Relaxed structures: HfSb on amorphous ZrO2

The learned potential PET-MAD made the oxide and the electrode by melting and quenching. DFT then relaxed the atoms toward forces of 0.1 eV/Å.

A periodic stack of oxide and electrode (Hf24O84Sb23Zr42), relaxed in r2SCAN:
173
Lattice="10.5 0 0 0 10.5 0 0 0 26.6292" pbc="T T T"
O 7.809 6.768 0.021
Zr 7.897 1.714 0.233
Zr 6.391 8.434 0.225
Zr 3.682 10.369 0.342
O 10.181 5.237 0.529
Zr 3.543 3.157 0.613
Zr 9.571 7.082 0.918
O 7.222 10.3 0.869
O 7.212 3.662 0.988
O 5.424 6.709 1.13
O 9.772 2.077 1.17
O 1.818 0.01 1.26
O 1.641 2.984 1.338
O 2.192 7.805 1.415
O 10.039 9.315 1.385
O 4.732 9.073 1.469
O 4.4 1.461 1.679
O 4.13 4.533 1.933
O 7.914 8.116 2.197
Zr 3.851 7.269 2.311
Zr 8.387 10.067 2.564
O 7.536 1.554 2.691
Zr 1.187 9.005 2.709
Zr 0.528 2.226 2.826
O 7.862 5.625 2.939
O 10.444 7.322 3.004
Zr 7.703 3.667 3.059
O 0.023 0.319 3.482
Zr 5.425 1.132 3.479
O 9.745 3.564 3.501
O 2.465 5.971 3.454
O 3.161 8.775 3.619
O 6.449 9.923 3.721
O 2.34 2.794 3.817
O 5.706 3.215 3.799
Zr 3.742 4.382 3.879
Zr 8.484 7.131 4.043
O 4.888 6.147 4.245
O 8.79 9.261 4.479
O 3.745 0.742 4.76
Zr 1.338 6.537 4.973
O 1.017 8.758 5.002
O 9.814 6.096 5.226
O 7.842 3.797 5.258
O 0.317 2.054 5.508
O 7.054 7.557 5.506
O 6.278 1.215 5.576
O 1.472 4.623 5.629
Zr 3.124 9.36 5.561
Zr 10.352 10.458 5.604
Zr 2.465 2.116 5.75
Zr 9.947 4.041 5.683
Zr 7.029 9.746 5.69
O 4.079 3.392 5.76
O 3.055 7.27 6.019
Zr 6.155 3.172 6.112
Zr 5.165 6.872 6.05
O 5.059 9.002 6.271
O 1.848 0.217 6.444
O 8.707 10.402 6.664
O 5.68 5.166 7.075
O 9.655 4.45 7.528
Sb 7.331 2.388 8.777
Hf 5.598 4.765 9.08
Sb 3.375 2.393 9.188
Hf 9.337 4.437 9.431
Sb 0.413 1.835 9.681
Sb 0.464 7.052 9.837
Sb 3.785 6.738 10.048
Hf 1.669 4.472 10.31
Sb 7.494 6.643 10.272
Hf 5.573 1.317 10.702
Hf 7.308 3.803 11.752
Hf 4.243 4.136 11.783
Sb 8.007 0.506 11.924
Hf 2.567 1.569 12.175
Hf 9.986 2.636 12.334
Hf 9.562 6.023 12.304
Hf 2.145 7.608 12.281
Sb 4.519 9.674 12.322
Hf 5.66 6.87 12.614
Sb 1.553 4.604 13.11
Sb 0.61 10.013 13.308
Hf 5.801 1.642 13.518
Sb 5.802 4.503 14.171
Sb 7.683 7.839 14.448
Sb 8.351 2.583 14.726
Hf 0.436 7.211 14.801
Sb 3.424 7.585 14.831
Sb 3.449 1.61 15.004
Hf 0.75 2.44 15.014
Hf 8.694 10.35 15.103
Hf 8.601 5.257 15.241
Hf 3.214 4.604 15.396
Hf 5.322 9.716 15.565
Hf 1.934 9.877 15.99
Hf 5.608 6.36 16.276
Hf 5.925 2.498 16.431
Sb 0.595 4.914 16.834
Sb 10.328 1.067 17.386
Sb 0.077 8.44 17.497
Hf 2.618 7.042 17.611
Sb 7.418 0.323 17.738
Hf 2.265 2.501 17.67
Hf 7.818 7.933 17.905
Sb 4.067 0.299 18.044
Sb 7.813 5.006 17.999
Sb 4.369 4.457 18.11
Sb 5.136 8.137 18.503
O 2.38 6.543 19.525
O 1.637 2.898 19.566
O 8.059 8.168 19.903
Zr 1.071 4.95 19.983
O 5.986 3.079 20.383
O 8.631 1.463 20.574
Zr 0.229 1.833 20.63
O 9.896 3.747 20.554
O 0.09 10.325 20.625
O 10.463 6.393 20.716
O 2.791 8.913 20.771
Zr 7.812 3.318 20.938
Zr 8.224 9.999 20.963
O 3.625 1.778 21.067
Zr 4.294 3.626 21.335
O 5.109 5.939 21.254
Zr 8.688 6.814 21.345
Zr 3.371 6.945 21.382
O 6.233 10.102 21.384
Zr 4.155 10.391 21.353
O 2.457 4.895 21.502
O 7.752 5.125 22.028
O 9.497 8.586 22.007
Zr 1.074 9.148 22.014
O 0.577 1.806 22.655
O 2.489 10.415 22.701
O 7.162 7.731 22.824
O 4.563 8.555 22.825
O 8.446 2.779 22.872
O 5.619 3.84 22.901
O 1.936 7.49 22.87
O 8.145 10.422 23.097
Zr 5.952 6.05 23.221
O 4.853 0.805 23.331
O 3.897 6.069 23.376
O 3.223 3.159 23.457
O 9.395 6.483 23.456
Zr 6.17 9.684 23.632
Zr 8.859 4.531 23.858
O 0.122 9.815 23.927
Zr 9.479 1.303 23.982
Zr 2.347 1.411 23.965
Zr 2.232 5.056 24.116
Zr 9.042 8.372 24.095
O 0.333 4.364 24.303
Zr 5.263 2.55 24.398
Zr 3.533 7.896 24.609
O 7.126 4.993 24.72
O 7.394 8.926 25.12
O 6.74 1.551 25.22
O 5.427 6.909 25.163
O 0.854 1.51 25.317
O 9.028 2.957 25.395
O 2.406 6.537 25.411
O 4.95 9.409 25.518
O 2.402 9.591 25.457
O 3.704 1.578 25.704
O 9.15 0.363 25.784
O 2.285 3.94 25.82
O 10.165 8.063 25.84
O 4.95 3.931 25.915
Zr 0.469 9.988 26.205
Zr 0.327 3.519 26.392
Zr 6.334 5.295 26.62

A periodic stack of oxide and electrode (Hf24O84Sb23Zr42), relaxed in r2SCAN:
173
Lattice="10.5 0 0 0 10.5 0 0 0 26.2415" pbc="T T T"
O 3.735 3.128 0.007
Zr 2.587 5.413 0.044
O 8.944 4.039 0.161
O 0.293 1.073 0.34
Zr 7.615 2.339 0.303
Zr 6.375 6.03 0.419
O 6.676 8.084 0.565
O 8.109 0.396 0.744
Zr 1.853 2.36 0.737
O 5.682 1.628 0.761
O 4.391 5.753 1.019
O 6.533 4.082 1.159
O 2.065 7.163 1.17
O 8.153 6.248 1.487
O 9.264 8.788 1.544
O 3.062 1.148 1.813
Zr 4.739 3.453 1.862
O 2.476 4.081 1.908
O 3.972 8.724 1.88
Zr 4.891 0.127 2.027
Zr 9.71 0.425 2.044
O 8.594 2.464 2.249
Zr 8.906 4.574 2.344
O 0.261 5.493 2.348
Zr 0.409 7.644 2.468
Zr 7.599 7.921 2.629
O 0.765 2.02 2.681
O 0.835 9.78 2.726
O 5.929 6.681 2.756
Zr 3.818 7 2.807
O 6.504 9.718 2.924
O 5.24 2.007 3.148
Zr 2.084 0.71 3.653
O 4.644 4.462 3.717
O 8.708 0.409 3.822
Zr 1.376 4.039 3.774
O 9.36 7.326 3.786
O 1.955 7.535 3.787
O 7.489 4.484 3.863
O 4.009 0.005 4.147
O 9.935 3.847 4.146
O 2.722 2.575 4.42
Zr 8.555 2.384 4.534
Zr 6.089 5.773 4.742
O 7.089 7.875 4.688
O 4.218 6.881 4.809
Zr 6.99 10.132 4.893
Zr 4.786 2.761 5.039
O 6.727 1.682 5.223
O 1.807 5.196 5.298
O 1.696 0.013 5.523
Zr 2.15 7.082 5.775
Zr 8.841 7.476 5.832
O 9.755 1.553 5.893
O 0.314 8.027 6.097
O 8.532 9.465 6.1
O 5.653 4.262 6.206
O 7.586 5.913 6.289
Zr 3.689 10.279 6.27
O 5.743 9.732 6.433
Zr 10.416 10.34 6.562
O 4.109 1.773 6.755
O 3.096 8.479 6.934
Hf 6.893 4.76 7.846
Hf 6.259 9.57 8.383
Sb 9.654 3.87 8.536
Hf 4.072 1.564 8.83
Sb 1.418 0.695 8.902
Sb 5.186 6.873 9.028
Sb 8.424 7.573 9.025
Hf 3.236 8.994 8.977
Sb 6.711 2.078 9.147
Sb 8.98 0.03 9.249
Sb 1.562 6.448 9.258
Hf 0.501 8.818 10.692
Hf 9.716 5.686 10.835
Sb 6.772 4.607 10.854
Sb 3.425 3.364 11.014
Sb 5.177 9.923 11.017
Hf 8.915 2.649 11.161
Hf 6.673 7.438 11.536
Hf 2.635 0.468 11.634
Hf 3.142 7.551 11.679
Hf 7.839 10.306 12.127
Hf 5.838 2.061 12.264
Sb 10.492 0.783 12.754
Sb 9.255 7.812 12.942
Sb 0.19 4.171 13.215
Hf 7.864 5.113 13.375
Sb 5.05 6.203 13.524
Hf 1.55 8.949 13.697
Hf 4.676 9.169 13.724
Hf 3.194 3.934 13.796
Sb 3.469 1.074 14.384
Hf 8.596 2.47 14.568
Sb 6.756 0.258 14.754
Sb 5.846 3.43 14.954
Hf 7.196 7.763 15.029
Hf 0.04 6.504 15.235
Hf 9.524 9.909 15.157
Hf 1.007 2.063 15.28
Hf 3.144 7.06 15.413
Sb 8.025 5.18 16.307
Sb 2.05 4.648 16.485
Sb 1.444 9.003 16.698
Sb 5 8.59 17.024
Sb 9.463 1.619 17.255
Sb 9.194 7.907 17.434
Hf 7.429 10.128 17.426
Hf 3.016 6.726 18.767
O 4.965 6.488 19.496
O 7.122 10.069 19.477
O 6.854 3.64 19.641
O 2.953 4.933 19.784
O 3.225 8.511 19.814
O 1.23 6.843 19.889
Zr 5.426 8.594 20.038
Zr 6.395 1.527 20.113
O 4.554 2.573 20.23
O 10.398 10.216 20.241
Zr 5.081 4.636 20.293
O 10.369 3.332 20.395
O 4.893 0.066 20.591
Zr 1.412 8.807 20.671
Zr 1.109 4.938 20.754
O 8.455 1.668 20.956
Zr 8.355 3.852 20.986
O 7.331 7.986 21.018
Zr 8.592 9.681 21.057
O 9.495 5.561 21.232
Zr 0.328 1.552 21.338
O 2.004 0.236 21.496
O 2.134 2.793 21.641
Zr 3.718 1.339 21.702
O 6.861 5.266 21.786
O 4.769 7.919 21.996
O 6.377 2.593 22.059
O 4.398 5.11 22.137
O 9.764 8.236 22.094
O 7.033 10.393 22.175
Zr 8.238 6.75 22.427
O 1.925 8.006 22.465
O 1.691 5.281 22.628
O 9.697 0.475 22.76
O 8.402 3.641 23.086
Zr 3.417 6.701 23.143
Zr 7.74 1.521 23.263
Zr 5.7 9.133 23.338
O 4.397 0.232 23.372
O 0.382 2.657 23.407
O 4.152 2.72 23.376
Zr 5.828 4.204 23.42
Zr 2.316 3.521 23.637
Zr 0.422 7.924 23.929
O 7.372 8.082 23.927
O 9.663 6.177 24.06
O 3.663 5.077 24.513
Zr 0.365 0.669 24.591
Zr 9.716 4.125 24.584
O 4.371 7.949 24.565
O 6.7 0.074 24.716
O 6.395 2.631 24.722
O 6.572 5.487 24.758
O 2.267 1.638 24.917
O 8.942 1.88 24.939
O 1.94 6.899 24.895
O 9.715 9.282 24.915
O 1.659 9.518 24.91
Zr 4.602 1.438 25.112
O 1.176 4.053 25.502
Zr 7.905 9.264 25.734
Zr 3.056 8.599 26.016
O 4.252 10.236 26.177

A periodic stack of oxide and electrode (Hf24O84Sb23Zr42), relaxed in r2SCAN:
173
Lattice="10.5 0 0 0 10.5 0 0 0 25.7273" pbc="T T T"
Zr 6.608 5.888 0.244
Zr 8.618 9.265 0.214
Zr 3.451 7.695 0.305
O 2.271 0.752 0.427
Zr 9.47 4.251 0.529
O 4.575 9.439 0.513
O 0.788 3.032 0.661
O 8.276 2.453 0.786
O 7.15 8.001 0.947
O 1.724 8.486 1.006
O 10.212 0.213 1.075
Zr 6.168 2.591 1.142
O 4.854 6.509 1.076
O 0.361 5.471 1.255
O 2.796 4.463 1.54
O 9.664 8.107 1.518
O 8.053 5.571 1.843
O 7.625 10.467 1.755
O 5.821 4.424 1.896
O 4.937 1.208 1.995
Zr 1.683 10.219 2.103
Zr 5.754 9.745 2.201
Zr 0.868 7.019 2.36
Zr 9.098 1.45 2.46
O 9.581 3.525 2.661
O 3.086 7.172 2.708
Zr 1.249 3.591 2.751
Zr 4.025 5.242 2.93
Zr 8.178 7.53 2.855
O 0.824 1.421 3.109
O 7.157 2.385 3.154
O 3.553 9.919 3.17
O 6.197 8.184 3.416
Zr 7.433 4.439 3.483
O 3.298 3.148 3.557
O 1.55 5.368 3.642
O 1.078 8.995 3.693
O 9.993 6.882 3.802
O 6.031 0.198 4.25
Zr 4.102 1.411 4.161
O 8.532 8.975 4.241
O 5.586 4.738 4.269
O 9.12 1.289 4.502
O 7.749 6.199 4.527
Zr 3.153 8.189 4.548
O 0.761 3.343 5.074
O 3.619 5.935 5.051
O 2.534 0.838 5.231
Zr 7.203 1.679 5.229
Zr 0.625 1.368 5.263
Zr 10.22 8.224 5.359
Zr 6.685 8.924 5.383
O 5.282 2.429 5.55
O 7.86 3.725 5.488
O 4.712 8.638 5.619
Zr 1.651 5.265 5.75
O 1.649 7.5 5.715
Zr 4.853 4.513 6.152
O 10.304 10.122 6.336
Zr 8.257 5.558 6.421
O 7.438 0.061 6.464
O 2.962 3.855 6.5
O 8.35 8.015 6.632
O 10.279 6.022 6.656
O 6.321 5.808 7.032
Hf 8.875 9.708 7.775
Hf 2.391 3.446 8.404
Hf 0.324 5.779 8.71
Sb 3.186 6.331 8.824
Sb 5.264 8.716 8.872
Sb 5.146 3.223 9.051
Hf 6.118 5.931 9.095
Sb 1.295 0.933 9.196
Sb 8.544 4.108 9.172
Sb 7.256 0.664 9.665
Hf 4.346 0.655 9.962
Sb 9.819 8.212 10.074
Hf 0.547 3.358 10.858
Hf 9.668 0.452 11.145
Hf 3.524 4.395 11.157
Hf 7.104 8.635 11.177
Hf 3.591 7.757 11.439
Hf 8.787 5.875 11.472
Sb 1.281 6.024 11.994
Hf 2.04 0.202 12.069
Sb 5.943 6.145 12.087
Sb 4.885 10.293 12.49
Sb 8.79 3.002 12.623
Hf 10.455 8.372 13.034
Sb 2.072 2.971 13.402
Sb 5.178 3.136 13.511
Sb 8.195 10.043 13.545
Hf 3.513 5.634 14.149
Hf 0.121 1.082 14.25
Hf 10.364 4.872 14.202
Hf 5.96 8.222 14.223
Sb 2.69 8.581 14.242
Hf 7.214 5.099 14.517
Hf 3.86 0.825 14.998
Hf 7.534 2.029 14.994
Sb 8.971 7.25 15.523
Sb 5.237 6.344 16.338
Sb 1.604 5.027 16.446
Sb 6.296 10.327 16.515
Sb 1.598 0.235 16.743
Hf 3.96 8.867 16.869
Hf 9.222 9.804 16.914
Hf 1.116 7.801 16.959
Sb 9.592 2.191 17.128
Sb 3.62 2.976 17.123
Sb 6.686 3.56 17.131
Hf 9.24 5.062 17.41
O 7.857 5.859 18.758
O 3.769 9.424 18.867
O 9.589 9.683 18.886
O 1.378 7.776 18.96
O 10.323 4.88 19.242
Zr 5.73 5.613 19.285
Zr 2.857 1.003 19.382
Zr 1.917 4.421 19.445
O 3.461 5.775 19.386
O 5.39 7.615 19.503
O 7.239 0.595 19.856
Zr 5.724 9.667 19.884
Zr 3.301 7.697 20.035
Zr 9.161 1.163 20.054
O 4.756 1.049 20.17
O 2.16 2.623 20.238
O 8.03 3.119 20.216
Zr 0.109 8.616 20.393
Zr 8.703 5.242 20.51
O 5.194 4.004 20.557
O 1.711 10.236 20.624
Zr 6.326 2.296 20.881
O 6.816 5.804 21.159
O 9.533 7.099 21.307
O 10.25 2.214 21.383
O 4.229 9.138 21.398
O 9.574 10.036 21.393
O 1.588 4.975 21.471
O 6.79 8.927 21.563
O 1.761 7.884 21.731
O 4.21 6.597 21.839
O 7.596 1.202 22.361
O 9.126 4.677 22.424
Zr 0.451 3.58 22.547
Zr 5.408 4.934 22.508
Zr 2.452 9.811 22.555
O 6.246 3.147 22.791
Zr 8.177 9.819 22.848
Zr 2.52 6.279 23.03
Zr 5.41 8.237 22.963
O 3.891 0.402 23.427
O 3.607 4.557 23.411
Zr 9.496 6.447 23.437
O 0.678 5.539 23.813
O 1.025 10.408 23.756
O 1.653 2.67 23.944
O 5.968 6.437 23.948
O 3.416 8.209 23.89
O 9.227 8.39 24.072
O 6.664 9.204 24.145
Zr 7.631 2.295 24.154
O 9.624 3.004 24.362
O 8.854 0.472 24.569
Zr 0.388 1.292 25.033
O 8.632 5.813 25.09
O 2.691 6.08 25.129
O 6.215 1.288 25.219
O 6.808 3.983 25.242
Zr 4.174 0.796 25.301
Zr 2.63 3.969 25.298
O 4.199 2.826 25.661
